Relaxed surfaces of BiOS (Cmce)

Miller indices refer to the conventional cell with roughly a = 13.2 Å, b = 5.8 Å, c = 5.7 Å. A slab's termination, or an adsorbate's site, needn't be the most stable one. Unless it was free, the lattice is the bulk crystal's, which may come from another functional.

A (100) slab (24 Bi, 24 O and 24 S atoms), relaxed in r2SCAN+rVV10 with the first 32 atoms held:
72
Lattice="5.836 0 0 0 11.6311 0 0 0 34.0197" pbc="T T F"
S 3.653 0.741 13.75
S 0.735 2.167 13.75
S 5.101 3.649 13.75
S 2.183 5.075 13.75
S 3.653 6.556 13.75
S 0.735 7.983 13.75
S 5.101 9.464 13.75
S 2.183 10.89 13.75
Bi 0 0 15.816
Bi 2.918 2.908 15.816
Bi 0 5.816 15.816
Bi 2.918 8.723 15.816
O 1.521 1.454 17.01
O 4.439 1.454 17.01
O 1.397 4.362 17.01
O 4.315 4.362 17.01
O 1.521 7.269 17.01
O 4.439 7.269 17.01
O 1.397 10.177 17.01
O 4.315 10.177 17.01
Bi 2.918 0 18.204
Bi 0 2.908 18.204
Bi 2.918 5.816 18.204
Bi 0 8.723 18.204
S 0.735 0.741 20.27
S 3.653 2.167 20.27
S 2.183 3.649 20.27
S 5.101 5.075 20.27
S 0.735 6.556 20.27
S 3.653 7.983 20.27
S 2.183 9.464 20.27
S 5.101 10.89 20.27
S 4.36 7.045 7.267
S 0.982 4.864 7.378
S 2.518 3.438 7.671
S 3.176 8.663 7.875
Bi 2.934 5.729 9.202
Bi 0.079 3.135 9.314
Bi 5.723 8.485 9.264
Bi 2.914 11.619 9.507
O 4.449 4.425 10.437
O 1.386 10.195 10.437
O 4.407 1.438 10.453
O 1.347 7.223 10.492
O 1.627 1.306 10.639
O 4.445 7.383 10.604
O 1.353 4.186 10.661
O 4.193 10.334 10.658
Bi 2.824 8.721 11.627
Bi 2.938 2.836 11.709
Bi 5.827 5.84 11.747
Bi 5.815 11.615 11.71
Bi 2.94 0.073 22.312
Bi 5.816 2.925 22.31
Bi 5.829 8.701 22.273
Bi 2.825 5.82 22.392
O 1.629 1.604 23.381
O 4.196 4.208 23.362
O 4.447 7.158 23.416
O 1.355 10.354 23.359
O 1.349 7.318 23.526
O 4.408 1.472 23.566
O 1.388 4.346 23.583
O 4.45 10.116 23.583
Bi 2.915 2.922 24.512
Bi 0.081 11.407 24.706
Bi 5.724 6.056 24.757
Bi 2.935 8.812 24.818
S 3.175 5.875 26.144
S 2.518 11.101 26.349
S 0.983 9.674 26.641
S 4.361 7.491 26.753
